Relaxed point defects in AlGaTe3 (Cc)

Each is one defect in a periodic cell, named by the atoms that it adds and removes. Nearby atoms may have rearranged, and its site needn't be the most stable one. Unless it was free, the lattice is the bulk crystal's, which may come from another functional.

Te in place of one Ga atom (Al10Ga9Te31, charge +3), loosely relaxed in r2SCAN+rVV10:
50
Lattice="-9.6091 0 6.7686 -8.5169 6.3507 -6.9222 -8.5169 -6.3507 -6.9222" pbc="T T T"
Te -17.112 1.101 -11.4
Al -14.738 1.109 -10.451
Te -18.059 -1.363 -8.247
Te -10.878 -1.015 -7.987
Te -14.363 0.912 -7.812
Te -21.381 1.06 -7.719
Te -11.186 3.087 -7.676
Te -14.456 -3.414 -7.648
Al -23.006 -0.947 -7.203
Al -15.728 -1.207 -7.039
Ga -15.658 3.087 -7.011
Ga -11.895 -3.118 -6.928
Al -8.581 -1.07 -6.867
Te -22.968 -0.987 -4.523
Te -12.159 1.094 -4.541
Te -19.494 -2.994 -4.365
Te -15.643 -1.087 -4.392
Te -19.494 1.032 -4.378
Te -15.825 3.235 -4.395
Te -12.172 -2.949 -4.293
Te -12.017 5.391 -4.276
Te -8.351 -0.899 -4.22
Te -8.727 3.544 -3.783
Al -17.057 1.031 -3.623
Ga -20.568 3.226 -3.582
Ga -9.632 -3.125 -3.473
Ga -13.294 3.157 -3.54
Al -13.273 -5.176 -3.395
Ga -17.011 -3.146 -3.414
Al -9.888 1.106 -3.381
Ga -6.046 3.196 -3.375
Te -16.653 5.667 -1.744
Te -5.932 -1.23 -1.16
Te -13.405 -1.097 -1.215
Te -16.484 0.84 -0.967
Te -13.359 3.071 -0.88
Te -16.995 -3.328 -0.785
Te -9.707 -3.344 -0.827
Te -9.47 0.857 -0.767
Te -2.154 1.023 -0.842
Ga -14.394 -3.206 -0.119
Al -11.068 -1.141 -0.117
Ga -10.806 3.011 -0.064
Te -18.013 3.062 -0.118
Al -3.695 -0.92 0.031
Te -14.66 1.09 2.339
Te -14.573 -3.012 2.507
Te -10.817 -0.949 2.509
Te -7.319 0.887 2.885
Al -12.286 1.133 3.304

Te in place of one Ga atom (Al10Ga9Te31, charge +1), relaxed in r2SCAN+rVV10:
50
Lattice="-9.6091 0 6.7686 -8.5169 6.3507 -6.9222 -8.5169 -6.3507 -6.9222" pbc="T T T"
Te -17.079 1.141 -11.409
Al -14.717 1.137 -10.421
Te -18.096 -1.364 -8.318
Te -10.872 -1.08 -7.965
Te -21.496 0.985 -7.811
Te -14.42 1.003 -7.765
Te -14.516 -3.355 -7.691
Te -11.301 3.057 -7.664
Al -15.801 -1.149 -7.07
Al -23.026 -1.019 -7.002
Ga -11.959 -3.146 -6.904
Al -8.544 -1.193 -6.922
Ga -15.715 3.179 -6.9
Te -12.179 1.107 -4.478
Te -19.418 -2.997 -4.381
Te -15.615 -1.01 -4.45
Te -19.444 1.087 -4.398
Te -12.155 -2.989 -4.264
Te -22.815 -0.944 -4.349
Te -8.344 -0.949 -4.264
Te -12.007 5.412 -4.342
Te -15.842 3.312 -4.235
Te -8.64 3.503 -4.016
Ga -16.857 -3.201 -3.586
Al -13.426 -5.208 -3.524
Al -17.034 1.033 -3.519
Al -9.833 1.113 -3.471
Ga -20.589 3.228 -3.53
Ga -13.278 3.22 -3.518
Ga -9.628 -3.139 -3.411
Ga -5.995 3.228 -3.404
Te -13.26 -1.137 -1.142
Te -6.186 -1.077 -1.066
Te -16.404 0.585 -0.973
Te -16.886 5.701 -0.966
Te -16.901 -3.431 -0.927
Te -13.381 3.049 -0.862
Te -9.722 -3.417 -0.751
Te -9.504 0.888 -0.832
Te -2.268 0.979 -0.842
Te -17.96 3.137 -0.407
Ga -14.354 -3.223 -0.125
Ga -10.812 3.048 -0.087
Al -10.968 -1.184 -0.033
Al -3.855 -0.99 -0.04
Te -14.588 1.115 2.313
Te -7.238 1.057 2.353
Te -14.576 -2.988 2.51
Te -10.723 -0.962 2.61
Al -12.219 1.139 3.284

Te in place of one Ga atom (Al10Ga9Te31, charge +4, atomic moments summing to 0.6 μB), loosely relaxed in r2SCAN+rVV10:
50
Lattice="-9.6091 0 6.7686 -8.5169 6.3507 -6.9222 -8.5169 -6.3507 -6.9222" pbc="T T T"
Te -17.102 1.138 -11.438
Al -14.727 1.126 -10.446
Te -18.06 -1.351 -8.253
Te -10.882 -0.989 -7.959
Te -14.373 0.947 -7.805
Te -21.39 1.059 -7.725
Te -11.14 3.047 -7.669
Te -14.461 -3.398 -7.648
Al -23.016 -0.946 -7.214
Al -15.729 -1.187 -7.036
Ga -15.666 3.141 -7.003
Ga -11.902 -3.127 -6.94
Al -8.573 -1.095 -6.843
Te -22.977 -0.983 -4.539
Te -12.148 1.076 -4.541
Te -19.505 -3.014 -4.36
Te -15.652 -1.102 -4.39
Te -19.49 1.005 -4.386
Te -15.81 3.22 -4.368
Te -12.172 -2.938 -4.294
Te -11.996 5.387 -4.283
Te -8.337 -0.906 -4.207
Te -8.726 3.556 -3.772
Al -17.054 1.012 -3.613
Ga -20.553 3.204 -3.579
Ga -13.275 3.151 -3.545
Al -13.266 -5.181 -3.405
Ga -17.022 -3.17 -3.421
Ga -9.641 -3.119 -3.439
Al -9.881 1.109 -3.375
Ga -6.055 3.199 -3.37
Te -16.664 5.693 -1.79
Te -13.399 -1.11 -1.261
Te -5.965 -1.166 -1.133
Te -16.488 0.821 -0.962
Te -13.373 3.057 -0.889
Te -16.992 -3.376 -0.774
Te -9.714 -3.35 -0.796
Te -9.474 0.877 -0.759
Te -2.159 1.001 -0.848
Ga -14.389 -3.2 -0.101
Al -11.066 -1.131 -0.127
Ga -10.823 3.029 -0.068
Te -17.994 3.077 -0.116
Al -3.701 -0.952 0.024
Te -14.671 1.095 2.326
Te -14.562 -2.99 2.529
Te -10.828 -0.961 2.497
Te -7.308 0.886 2.844
Al -12.298 1.112 3.303

Te in place of one Ga atom (Al10Ga9Te31, charge +2, atomic moments summing to 0.6 μB), loosely relaxed in r2SCAN+rVV10:
50
Lattice="-9.6091 0 6.7686 -8.5169 6.3507 -6.9222 -8.5169 -6.3507 -6.9222" pbc="T T T"
Te -17.103 1.114 -11.401
Al -14.734 1.126 -10.439
Te -18.089 -1.313 -8.239
Te -10.849 -1.009 -7.98
Te -14.37 0.971 -7.801
Te -14.467 -3.346 -7.666
Te -21.432 1.021 -7.725
Te -11.274 3.114 -7.672
Al -23.042 -0.999 -7.154
Al -15.767 -1.15 -7.053
Ga -15.683 3.146 -7.023
Ga -11.895 -3.115 -6.945
Al -8.521 -1.059 -6.907
Te -22.928 -0.966 -4.484
Te -12.15 1.081 -4.5
Te -19.469 -2.996 -4.36
Te -15.627 -1.091 -4.411
Te -19.451 1.05 -4.371
Te -15.803 3.224 -4.389
Te -12.179 -2.986 -4.306
Te -12.024 5.396 -4.343
Te -8.35 -0.903 -4.249
Te -8.669 3.538 -3.883
Al -17.018 1.021 -3.573
Ga -9.639 -3.118 -3.474
Ga -20.578 3.211 -3.536
Ga -13.271 3.177 -3.544
Al -13.326 -5.212 -3.417
Ga -16.973 -3.174 -3.436
Al -9.848 1.131 -3.406
Ga -6.023 3.214 -3.391
Te -16.728 5.49 -1.619
Te -13.354 -1.146 -1.215
Te -6.149 -1.065 -1.104
Te -16.321 0.766 -0.97
Te -13.341 3.064 -0.88
Te -16.985 -3.354 -0.797
Te -9.731 -3.366 -0.824
Te -9.473 0.897 -0.772
Te -2.201 0.997 -0.843
Ga -14.394 -3.222 -0.098
Al -11.028 -1.143 -0.109
Al -3.831 -0.934 -0.051
Te -17.944 3.016 -0.128
Ga -10.793 3.06 -0.067
Te -14.629 1.104 2.337
Te -14.573 -2.997 2.529
Te -10.81 -0.967 2.522
Te -7.357 0.852 2.9
Al -12.254 1.134 3.299

Te in place of one Al atom (Al9Ga10Te31, charge +1), relaxed in r2SCAN+rVV10:
50
Lattice="-9.6091 0 6.7686 -8.5169 6.3507 -6.9222 -8.5169 -6.3507 -6.9222" pbc="T T T"
Te -17.062 1.062 -11.359
Al -14.699 1.07 -10.361
Te -18.206 -1.067 -7.942
Te -11.062 -1.07 -7.945
Te -21.5 0.941 -7.834
Te -14.644 -3.288 -7.712
Te -14.395 0.983 -7.716
Te -10.988 3.085 -7.698
Al -22.997 -1.097 -7.052
Ga -15.709 3.189 -6.992
Ga -12.109 -3.234 -6.918
Al -15.889 -1.076 -6.878
Te -19.411 1.048 -4.519
Te -12.15 1.032 -4.505
Te -22.804 -0.976 -4.385
Te -15.755 3.345 -4.36
Te -11.923 5.358 -4.365
Te -19.383 -3.093 -4.307
Te -12.154 -3.002 -4.272
Te -15.637 -1.005 -4.21
Te -8.541 3.401 -4.223
Te -8.23 -0.964 -4.105
Al -13.381 -5.276 -3.557
Al -17.048 1.176 -3.555
Ga -20.495 3.177 -3.596
Ga -16.843 -3.32 -3.478
Ga -9.617 -3.166 -3.454
Al -9.797 1.145 -3.525
Ga -13.209 3.17 -3.542
Ga -5.995 3.204 -3.454
Te -16.808 5.443 -1.204
Te -13.497 -1.141 -1.036
Te -6.168 -1.017 -1.049
Te -16.636 1.49 -0.955
Te -9.556 0.954 -0.87
Te -13.3 3.001 -0.865
Te -16.982 -3.945 -0.844
Te -9.763 -3.329 -0.807
Te -2.296 0.966 -0.833
Te -18.053 -1.167 -0.297
Ga -14.445 -3.352 -0.1
Al -11.086 -1.11 -0.121
Al -3.794 -1.089 -0.076
Ga -10.766 3.176 -0.051
Ga -18.091 3.458 -0.129
Te -14.562 1.094 2.29
Te -7.164 1.065 2.252
Te -10.707 -0.982 2.518
Te -14.534 -3.077 2.556
Al -12.207 1.072 3.282

Ga in place of one Te atom (Al10Ga11Te29, charge +1), relaxed in r2SCAN+rVV10:
50
Lattice="-9.6091 0 6.7686 -8.5169 6.3507 -6.9222 -8.5169 -6.3507 -6.9222" pbc="T T T"
Al -14.457 0.986 -10.517
Te -10.98 -1.048 -7.914
Te -18.303 -1.052 -7.838
Te -14.45 0.931 -7.835
Te -21.665 1.029 -7.813
Te -14.658 -3.347 -7.71
Te -11.017 3.057 -7.656
Ga -15.729 3.135 -7.054
Al -23.096 -1.035 -6.97
Ga -12.132 -3.132 -6.936
Al -15.912 -1.138 -6.934
Al -8.656 -0.953 -6.866
Ga -8.532 3.255 -6.771
Ga -7.937 -5.081 -5.113
Te -19.405 1.084 -4.634
Te -12.179 1.076 -4.521
Te -22.616 -1.118 -4.367
Te -15.792 3.248 -4.358
Te -19.439 -3.108 -4.289
Te -12.202 -3.012 -4.297
Te -15.615 -1.064 -4.252
Te -8.36 -1 -4.264
Te -11.923 5.403 -4.3
Te -8.546 3.326 -4.129
Ga -9.584 -3.434 -3.909
Al -13.436 -5.241 -3.553
Al -17.08 1.062 -3.578
Ga -16.906 -3.309 -3.534
Al -9.845 1.062 -3.477
Ga -20.398 3.179 -3.55
Ga -13.241 3.193 -3.543
Ga -5.961 3.122 -3.442
Te -9.678 -3.402 -1.084
Te -13.306 -1.03 -1.064
Te -6.146 -1.051 -0.986
Te -16.788 1.127 -0.92
Te -13.451 3.06 -0.887
Te -9.548 0.98 -0.844
Te -2.362 1.009 -0.823
Te -16.942 -3.234 -0.702
Te -17.146 5.648 -0.547
Al -10.92 -1.199 -0.165
Ga -14.34 -3.11 -0.015
Al -3.789 -1.078 -0.012
Ga -10.875 3.143 -0.042
Te -14.547 1.005 2.296
Te -7.284 0.97 2.414
Te -10.626 -1.012 2.522
Te -14.44 -3.011 2.642
Al -12.189 1.007 3.284

Ga in place of one Te atom (Al10Ga11Te29, charge +3), loosely relaxed in r2SCAN+rVV10:
50
Lattice="-9.6091 0 6.7686 -8.5169 6.3507 -6.9222 -8.5169 -6.3507 -6.9222" pbc="T T T"
Al -14.754 1.042 -10.664
Te -14.589 0.983 -7.998
Te -18.249 -1.079 -7.908
Te -11.02 -1.05 -7.894
Te -21.605 0.966 -7.824
Te -14.601 -3.356 -7.711
Te -11.012 2.97 -7.659
Al -22.976 -1.162 -7.062
Al -15.877 -1.137 -6.97
Ga -15.696 3.203 -6.964
Ga -12.064 -3.167 -6.931
Al -8.697 -1.032 -6.861
Ga -8.484 3.122 -6.846
Ga -7.903 -5.527 -5.938
Te -19.388 1.113 -4.662
Te -12.099 1.039 -4.528
Te -22.782 -0.998 -4.427
Te -12.398 -3.094 -4.316
Te -19.437 -3.013 -4.267
Te -15.581 -1.001 -4.309
Te -15.749 3.242 -4.279
Te -8.33 -0.936 -4.204
Te -8.489 3.442 -4.212
Te -11.915 5.315 -4.249
Ga -16.877 -3.23 -3.616
Al -17.076 1.056 -3.554
Al -13.486 -5.382 -3.519
Al -9.789 1.222 -3.456
Ga -20.507 3.147 -3.545
Ga -13.21 3.098 -3.483
Ga -5.942 3.155 -3.431
Ga -10.207 -2.413 -3.114
Te -13.248 -1.059 -1.136
Te -16.92 5.309 -1.076
Te -6.07 -1.058 -1.02
Te -16.899 -3.228 -0.855
Te -16.75 0.98 -0.885
Te -9.468 1.019 -0.808
Te -13.354 2.914 -0.82
Te -9.805 -3.324 -0.694
Te -2.196 0.952 -0.608
Ga -14.308 -3.157 -0.097
Al -3.746 -1.171 0.047
Al -10.972 -1.018 0.021
Ga -10.811 3.16 -0.01
Te -7.313 0.985 2.375
Te -14.57 -3.033 2.531
Te -14.455 1 2.485
Te -10.678 -1.001 2.655
Al -12.078 1.091 3.441

Ga in place of one Te atom (Al10Ga11Te29, charge -1), relaxed in r2SCAN+rVV10:
50
Lattice="-9.6091 0 6.7686 -8.5169 6.3507 -6.9222 -8.5169 -6.3507 -6.9222" pbc="T T T"
Te -16.996 1.036 -11.442
Al -14.639 1.091 -10.439
Te -17.986 -1.447 -8.529
Te -10.902 -1.087 -7.971
Te -21.575 0.963 -7.824
Te -14.35 0.98 -7.782
Te -14.476 -3.33 -7.666
Te -10.978 3.091 -7.637
Al -15.802 -1.138 -7.097
Al -23.11 -1.068 -7.036
Ga -15.67 3.152 -6.958
Ga -11.956 -3.168 -6.92
Al -8.568 -1.002 -6.925
Ga -8.503 3.488 -6.459
Te -19.438 1.125 -4.517
Te -19.369 -3.002 -4.443
Te -22.768 -0.967 -4.401
Te -15.696 -0.917 -4.434
Te -12.269 0.999 -4.43
Te -11.993 5.354 -4.394
Te -12.103 -3.058 -4.269
Te -8.386 -0.96 -4.27
Te -15.819 3.347 -4.308
Ga -8.477 3.095 -3.931
Ga -16.853 -3.143 -3.567
Al -13.406 -5.258 -3.543
Ga -9.566 -3.214 -3.477
Al -9.898 1.127 -3.455
Al -17.112 1.171 -3.457
Ga -20.552 3.214 -3.501
Ga -13.276 3.168 -3.533
Ga -6.105 3.259 -3.434
Te -16.908 5.305 -1.153
Te -13.352 -1.107 -1.115
Te -6.136 -1.073 -1.067
Te -16.966 -3.263 -0.907
Te -13.32 3.055 -0.875
Te -9.703 -3.429 -0.816
Te -9.513 0.816 -0.824
Te -2.217 0.98 -0.85
Te -16.827 1.151 -0.824
Ga -10.729 3.067 -0.186
Ga -14.405 -3.213 -0.12
Al -11.023 -1.203 -0.08
Al -3.767 -1.072 -0.121
Te -14.524 1.152 2.332
Te -7.253 1.084 2.414
Te -14.561 -2.996 2.533
Te -10.737 -0.991 2.55
Al -12.172 1.145 3.262

Ga in place of one Te atom (Al10Ga11Te29, charge -3), loosely relaxed in r2SCAN+rVV10:
50
Lattice="-9.6091 0 6.7686 -8.5169 6.3507 -6.9222 -8.5169 -6.3507 -6.9222" pbc="T T T"
Ga -17.061 0.836 -12.01
Al -14.953 1.125 -10.614
Te -18.261 -1.066 -7.992
Te -10.925 -1.121 -7.889
Te -14.436 1.009 -7.918
Te -21.679 0.982 -7.824
Te -14.63 -3.267 -7.748
Te -10.94 3.026 -7.665
Al -23.09 -1.11 -7.023
Al -15.878 -1.003 -7.041
Ga -15.712 3.149 -6.984
Ga -12.097 -3.173 -6.863
Al -8.618 -1.231 -6.768
Te -19.372 1.095 -4.554
Te -15.45 -0.814 -4.516
Te -12.15 1.168 -4.516
Te -19.355 -3.028 -4.359
Te -22.761 -0.953 -4.402
Te -12.131 -3.022 -4.251
Te -15.824 3.407 -4.326
Te -11.921 5.448 -4.298
Te -8.376 -0.883 -4.184
Te -8.5 3.386 -4.237
Ga -9.309 -3.514 -3.68
Al -16.978 1.097 -3.665
Al -13.492 -5.183 -3.581
Ga -20.441 3.205 -3.566
Ga -13.269 3.276 -3.557
Al -9.81 1.171 -3.496
Ga -5.92 3.227 -3.479
Ga -16.746 -2.98 -3.082
Te -13.411 -1.162 -1.075
Te -16.933 5.175 -1.135
Te -6.054 -1.082 -0.991
Te -16.779 0.832 -0.984
Te -9.709 -3.298 -0.867
Te -9.564 0.975 -0.856
Te -2.324 0.997 -0.9
Te -13.362 3.035 -0.915
Te -17.11 -3.654 -0.151
Al -11.018 -1.15 -0.119
Ga -17.987 3.057 -0.109
Al -3.699 -1.095 -0.022
Ga -10.827 3.176 -0.028
Ga -14.477 -3.232 0.069
Te -14.563 1.073 2.283
Te -10.687 -0.926 2.527
Te -7.324 1.148 2.47
Te -14.458 -3.054 2.674
Al -12.187 1.173 3.211

Ga in place of one Te atom (Al10Ga11Te29, charge +2, atomic moments summing to 0.5 μB), loosely relaxed in r2SCAN+rVV10:
50
Lattice="-9.6091 0 6.7686 -8.5169 6.3507 -6.9222 -8.5169 -6.3507 -6.9222" pbc="T T T"
Al -14.714 1.011 -10.607
Te -18.226 -1.081 -7.926
Te -10.986 -1.037 -7.88
Te -14.506 0.954 -7.909
Te -21.623 0.968 -7.802
Te -14.616 -3.36 -7.729
Te -11.009 3.002 -7.674
Ga -12.072 -3.173 -7.004
Al -23.013 -1.138 -6.99
Al -15.867 -1.136 -6.955
Ga -15.673 3.155 -6.967
Al -8.647 -1.067 -6.885
Ga -8.485 3.134 -6.848
Ga -8.222 -5.535 -5.577
Te -19.367 1.119 -4.633
Te -12.103 1.079 -4.542
Te -22.674 -1.02 -4.37
Te -12.31 -3.1 -4.345
Te -19.425 -3.021 -4.284
Te -15.574 -1.021 -4.287
Te -15.754 3.279 -4.286
Te -11.904 5.372 -4.294
Te -8.285 -0.929 -4.22
Te -8.492 3.419 -4.206
Al -17.045 1.067 -3.559
Ga -20.476 3.178 -3.559
Al -13.474 -5.355 -3.5
Ga -16.883 -3.238 -3.527
Al -9.796 1.21 -3.458
Ga -13.196 3.158 -3.506
Ga -5.918 3.178 -3.46
Ga -10.062 -2.561 -3.235
Te -13.308 -1.073 -1.1
Te -6.106 -1.071 -1.002
Te -16.748 0.989 -0.896
Te -16.962 5.365 -0.917
Te -9.783 -3.364 -0.756
Te -16.94 -3.308 -0.782
Te -9.496 0.991 -0.819
Te -2.292 0.961 -0.796
Te -13.35 2.968 -0.848
Ga -14.348 -3.172 -0.055
Al -10.992 -1.067 -0.017
Al -3.759 -1.131 -0.005
Ga -10.807 3.167 -0.023
Te -14.516 1.042 2.313
Te -7.282 1.028 2.377
Te -14.52 -3.045 2.576
Te -10.656 -0.977 2.608
Al -12.165 1.083 3.312

Ga in place of one Te atom (Al10Ga11Te29, charge -2, atomic moments summing to 0.5 μB), relaxed in r2SCAN+rVV10:
50
Lattice="-9.6091 0 6.7686 -8.5169 6.3507 -6.9222 -8.5169 -6.3507 -6.9222" pbc="T T T"
Te -16.956 1.133 -11.558
Al -14.642 1.086 -10.446
Te -17.842 -1.354 -8.815
Te -10.948 -1.032 -7.853
Te -21.587 0.94 -7.825
Te -14.325 1.019 -7.793
Te -14.492 -3.326 -7.669
Te -10.967 3.102 -7.645
Al -15.802 -1.103 -7.204
Al -23.122 -1.101 -7.043
Ga -11.972 -3.179 -6.917
Al -8.571 -0.994 -6.909
Ga -15.66 3.181 -6.946
Ga -8.493 3.505 -6.459
Te -15.761 -0.946 -4.524
Te -19.449 1.094 -4.506
Te -22.791 -0.993 -4.401
Te -12.267 1.002 -4.432
Te -12.029 5.317 -4.38
Te -19.445 -3.052 -4.279
Te -12.113 -3.09 -4.263
Te -8.391 -0.947 -4.256
Te -15.804 3.316 -4.281
Ga -8.481 3.114 -3.941
Ga -16.903 -3.167 -3.573
Al -13.42 -5.288 -3.542
Ga -9.562 -3.2 -3.479
Al -17.109 1.143 -3.474
Ga -20.54 3.206 -3.514
Al -9.896 1.151 -3.438
Ga -13.273 3.125 -3.431
Ga -6.109 3.194 -3.449
Te -16.927 5.334 -1.153
Te -13.341 -1.117 -1.141
Te -6.129 -1.062 -1.088
Te -16.976 -3.25 -0.912
Te -9.694 -3.443 -0.815
Te -9.545 0.857 -0.825
Te -2.221 0.954 -0.79
Te -16.82 1.149 -0.832
Te -13.314 3.034 -0.789
Ga -14.407 -3.215 -0.14
Al -11.004 -1.182 -0.11
Al -3.78 -1.079 -0.095
Ga -10.629 3.277 -0.14
Te -14.517 1.061 2.407
Te -7.26 1.071 2.403
Te -14.546 -3.018 2.512
Te -10.725 -1.013 2.533
Al -12.155 1.099 3.323

Ga in place of one Te atom (Al10Ga11Te29, charge -4, atomic moments summing to 0.6 μB), loosely relaxed in r2SCAN+rVV10:
50
Lattice="-9.6091 0 6.7686 -8.5169 6.3507 -6.9222 -8.5169 -6.3507 -6.9222" pbc="T T T"
Ga -16.998 0.701 -12.132
Al -14.939 1.121 -10.662
Te -14.473 0.975 -7.954
Te -10.931 -1.139 -7.905
Te -18.337 -1.033 -7.855
Te -21.642 1.022 -7.814
Te -14.625 -3.313 -7.746
Te -10.932 3.056 -7.617
Al -15.89 -1.063 -7.072
Al -23.098 -1.043 -7.024
Ga -15.716 3.126 -6.981
Ga -12.104 -3.173 -6.861
Al -8.584 -1.233 -6.854
Te -15.368 -0.812 -4.576
Te -19.36 1.087 -4.565
Te -12.133 1.174 -4.479
Te -19.448 -3.079 -4.38
Te -22.753 -0.967 -4.399
Te -12.061 -3.051 -4.259
Te -8.397 -0.848 -4.25
Te -15.835 3.379 -4.314
Te -11.977 5.47 -4.304
Te -8.528 3.485 -4.025
Ga -9.174 -3.57 -3.761
Al -16.954 1.033 -3.675
Al -13.517 -5.133 -3.565
Ga -13.28 3.28 -3.561
Al -9.777 1.219 -3.485
Ga -20.409 3.168 -3.487
Ga -5.942 3.206 -3.477
Ga -16.856 -2.803 -3.07
Te -13.377 -1.147 -1.081
Te -16.704 0.691 -1.077
Te -16.935 5.348 -1.085
Te -6.118 -1.068 -0.968
Te -9.682 -3.304 -0.904
Te -2.379 0.976 -0.917
Te -13.418 3.067 -0.923
Te -9.571 0.959 -0.838
Te -17.077 -3.651 -0.166
Al -10.993 -1.186 -0.113
Al -3.745 -1.121 -0.037
Ga -17.858 3.08 -0.017
Ga -10.878 3.135 -0.042
Ga -14.453 -3.203 0.075
Te -14.609 1.046 2.245
Te -10.698 -0.956 2.536
Te -7.362 1.281 2.537
Te -14.42 -3.06 2.684
Al -12.242 1.117 3.196

Ga in place of one Al atom (Al9Ga11Te30, charge -2), relaxed in r2SCAN+rVV10:
50
Lattice="-9.6091 0 6.7686 -8.5169 6.3507 -6.9222 -8.5169 -6.3507 -6.9222" pbc="T T T"
Te -17.026 1.13 -11.348
Al -14.661 1.091 -10.372
Te -18.252 -1.055 -7.913
Te -14.709 -3.369 -7.75
Te -11.217 -0.97 -7.841
Te -21.529 0.975 -7.847
Te -14.415 0.969 -7.719
Te -10.908 3.046 -7.686
Al -23.119 -1.011 -7.078
Ga -12.164 -3.142 -6.968
Al -15.887 -1.123 -6.956
Ga -15.726 3.177 -6.93
Te -19.355 1.108 -4.613
Te -12.128 1.094 -4.514
Te -22.779 -0.957 -4.415
Te -12.128 -3.064 -4.285
Te -15.564 -1.021 -4.313
Te -8.294 -0.912 -4.264
Te -8.494 3.326 -4.292
Te -11.897 5.329 -4.314
Te -19.346 -3.046 -4.221
Te -15.784 3.285 -4.241
Al -13.361 -5.288 -3.569
Ga -20.465 3.172 -3.555
Ga -16.749 -3.307 -3.521
Ga -9.561 -3.058 -3.476
Al -17.041 1.056 -3.495
Al -9.754 1.117 -3.543
Ga -13.226 3.168 -3.486
Ga -5.977 3.213 -3.467
Te -16.933 5.592 -1.116
Te -13.446 -1.068 -1.022
Te -6.081 -1.077 -1.01
Te -16.887 -3.765 -0.942
Te -16.885 0.936 -0.896
Te -9.637 1.019 -0.861
Te -9.775 -3.271 -0.827
Te -2.31 0.992 -0.778
Te -13.432 3.049 -0.834
Ga -18.269 -1.336 -0.291
Ga -17.853 3.301 -0.26
Ga -14.432 -3.27 -0.134
Al -11.063 -1.078 -0.095
Al -3.722 -1.143 -0.043
Ga -10.874 3.209 0.014
Te -7.123 1.053 2.196
Te -14.481 1.109 2.303
Te -14.495 -3.051 2.545
Te -10.68 -0.968 2.546
Al -12.152 1.099 3.342

Al in place of one Te atom (Al11Ga10Te29, charge +1), relaxed in r2SCAN+rVV10:
50
Lattice="-9.6091 0 6.7686 -8.5169 6.3507 -6.9222 -8.5169 -6.3507 -6.9222" pbc="T T T"
Al -14.567 0.991 -10.584
Te -10.977 -1.031 -7.91
Te -14.451 0.936 -7.88
Te -18.3 -1.044 -7.832
Te -21.651 1.035 -7.811
Te -14.648 -3.33 -7.709
Te -11.011 3.071 -7.654
Ga -15.714 3.134 -7.073
Al -23.069 -1.034 -6.963
Ga -12.134 -3.103 -6.911
Al -15.902 -1.115 -6.942
Al -8.66 -0.929 -6.851
Ga -8.532 3.252 -6.765
Al -7.983 -5.072 -5.351
Te -19.399 1.092 -4.627
Te -12.166 1.096 -4.525
Te -22.619 -1.089 -4.363
Te -15.781 3.254 -4.373
Te -19.434 -3.088 -4.283
Te -12.201 -2.983 -4.276
Te -15.6 -1.05 -4.255
Te -8.35 -0.985 -4.258
Te -11.915 5.416 -4.283
Te -8.524 3.343 -4.127
Ga -9.567 -3.445 -3.941
Ga -16.896 -3.296 -3.567
Al -17.072 1.075 -3.58
Ga -20.408 3.185 -3.552
Al -13.426 -5.219 -3.549
Al -9.834 1.078 -3.476
Ga -13.238 3.202 -3.539
Ga -5.932 3.14 -3.445
Te -9.664 -3.388 -1.101
Te -13.295 -1.024 -1.059
Te -6.127 -1.043 -0.987
Te -16.778 1.134 -0.918
Te -13.441 3.057 -0.88
Te -9.534 0.992 -0.842
Te -2.356 1.026 -0.788
Te -16.919 -3.204 -0.71
Te -17.12 5.629 -0.615
Al -10.905 -1.19 -0.171
Ga -14.31 -3.105 0.008
Al -3.78 -1.071 0.008
Ga -10.867 3.149 -0.039
Te -14.519 1.003 2.332
Te -7.272 0.972 2.416
Te -10.616 -1.013 2.523
Te -14.448 -3.019 2.649
Al -12.154 1.018 3.301

Al in place of one Te atom (Al11Ga10Te29, charge +3), loosely relaxed in r2SCAN+rVV10:
50
Lattice="-9.6091 0 6.7686 -8.5169 6.3507 -6.9222 -8.5169 -6.3507 -6.9222" pbc="T T T"
Al -14.96 1.146 -10.607
Te -10.998 -1 -7.958
Te -14.558 0.986 -7.959
Te -18.248 -1.095 -7.896
Te -21.615 0.992 -7.8
Te -14.597 -3.325 -7.662
Te -11.025 3.009 -7.66
Al -23.036 -1.081 -7.002
Ga -12.086 -3.033 -6.872
Al -15.884 -1.109 -6.931
Al -8.689 -0.955 -6.881
Ga -15.661 3.208 -6.937
Ga -8.528 3.157 -6.801
Al -8.312 -5.23 -6.084
Te -19.364 1.075 -4.618
Te -12.17 1.063 -4.537
Te -22.92 -0.892 -4.373
Te -19.436 -2.993 -4.297
Te -15.523 -1.013 -4.272
Te -8.231 -0.931 -4.28
Te -15.746 3.32 -4.264
Te -12.046 -3.074 -4.22
Te -8.529 3.333 -4.155
Te -11.883 5.367 -4.227
Ga -16.883 -3.217 -3.635
Ga -9.476 -3.184 -3.566
Al -17.02 1.098 -3.559
Ga -20.504 3.126 -3.556
Al -13.416 -5.276 -3.521
Al -9.848 1.079 -3.472
Ga -13.202 3.152 -3.47
Ga -5.944 3.19 -3.395
Te -13.349 -1.07 -1.098
Te -6.06 -1.027 -0.979
Te -9.66 -3.398 -0.886
Te -16.738 1.059 -0.893
Te -17.024 5.418 -0.936
Te -16.929 -3.186 -0.839
Te -9.514 0.953 -0.838
Te -13.39 2.995 -0.807
Te -2.249 1.025 -0.64
Al -10.986 -1.138 -0.122
Ga -14.332 -3.171 -0.031
Ga -10.821 3.129 -0.037
Al -3.74 -1.144 0.079
Te -7.266 1.012 2.417
Te -14.412 1.069 2.473
Te -14.585 -3.023 2.583
Te -10.663 -1.06 2.551
Al -12.012 1.077 3.34
